Relaxed crystal structures

LaIr2P (P6222), relaxed in r2SCAN:
{"group": "P6_222", "cell": {"a": 6.066, "c": 7.085}, "sites": [["La", "3c", 0.5, 0, 0], ["Ir", "6i", 0.13, 0.26, 0], ["P", "3d", 0.5, 0, 0.5]]}

AcIr2P (P6222), relaxed in r2SCAN:
{"group": "P6_222", "cell": {"a": 6.147, "c": 7.187}, "sites": [["Ac", "3c", 0.5, 0, 0], ["Ir", "6i", 0.1301, 0.2602, 0], ["P", "3d", 0.5, 0, 0.5]]}

BaIr3P2 (P6/mmm), relaxed in r2SCAN:
{"group": "P6/mmm", "cell": {"a": 5.769, "c": 3.561}, "sites": [["Ba", "1a", 0, 0, 0], ["Ir", "3g", 0.5, 0, 0.5], ["P", "2c", "1/3", "2/3", 0]]}

CaIr3P2 (Imma), relaxed in r2SCAN:
{"group": "Imma", "cell": {"a": 7.027, "b": 9.73, "c": 5.579}, "sites": [["Ca", "4e", 0, 0.25, 0.7404], ["Ir", "4c", 0.25, 0.25, 0.25], ["Ir", "8f", 0.2711, 0, 0], ["P", "8h", 0, 0.0839, 0.2207]]}

Sr2OsIr3 (R-3m), relaxed in r2SCAN:
{"group": "R-3m", "cell": {"a": 5.612, "c": 12.563}, "sites": [["Sr", "6c", 0, 0, 0.3759], ["Ir", "9d", 0.5, 0, 0.5], ["Os", "3a", 0, 0, 0]]}

Ac3Ir7B2 (R-3m), relaxed in r2SCAN:
{"group": "R-3m", "cell": {"a": 5.585, "c": 23.183}, "sites": [["Ac", "3a", 0, 0, 0], ["Ac", "6c", 0, 0, 0.1438], ["Ir", "3b", 0, 0, 0.5], ["Ir", "18h", 0.4951, 0.5049, 0.0655], ["B", "6c", 0, 0, 0.3306]]}

AcIr2As (P6222), relaxed in r2SCAN:
{"group": "P6_222", "cell": {"a": 6.336, "c": 7.178}, "sites": [["Ac", "3c", 0.5, 0, 0], ["Ir", "6i", 0.1228, 0.2456, 0], ["As", "3d", 0.5, 0, 0.5]]}

BaIr6B3 (P-6m2), relaxed in r2SCAN:
{"group": "P-6m2", "cell": {"a": 5.695, "c": 5.527}, "sites": [["Ba", "1a", 0, 0, 0], ["Ir", "6n", 0.5021, 0.4979, 0.2571], ["B", "1c", "1/3", "2/3", 0], ["B", "1e", "2/3", "1/3", 0], ["B", "1d", "1/3", "2/3", 0.5]]}

AcIr2P (P6222), relaxed in PBE:
{"group": "P6_222", "cell": {"a": 6.165, "c": 7.231}, "sites": [["Ac", "3c", 0.5, 0, 0], ["Ir", "6i", 0.1298, 0.2596, 0], ["P", "3d", 0.5, 0, 0.5]]}

AcIr2P (Cmcm), relaxed in r2SCAN:
{"group": "Cmcm", "cell": {"a": 4.181, "b": 18.178, "c": 4.075}, "sites": [["Ac", "4c", 0, 0.0999, 0.25], ["Ir", "4c", 0, 0.7507, 0.25], ["Ir", "4c", 0, 0.4519, 0.25], ["P", "4c", 0, 0.3226, 0.25]]}
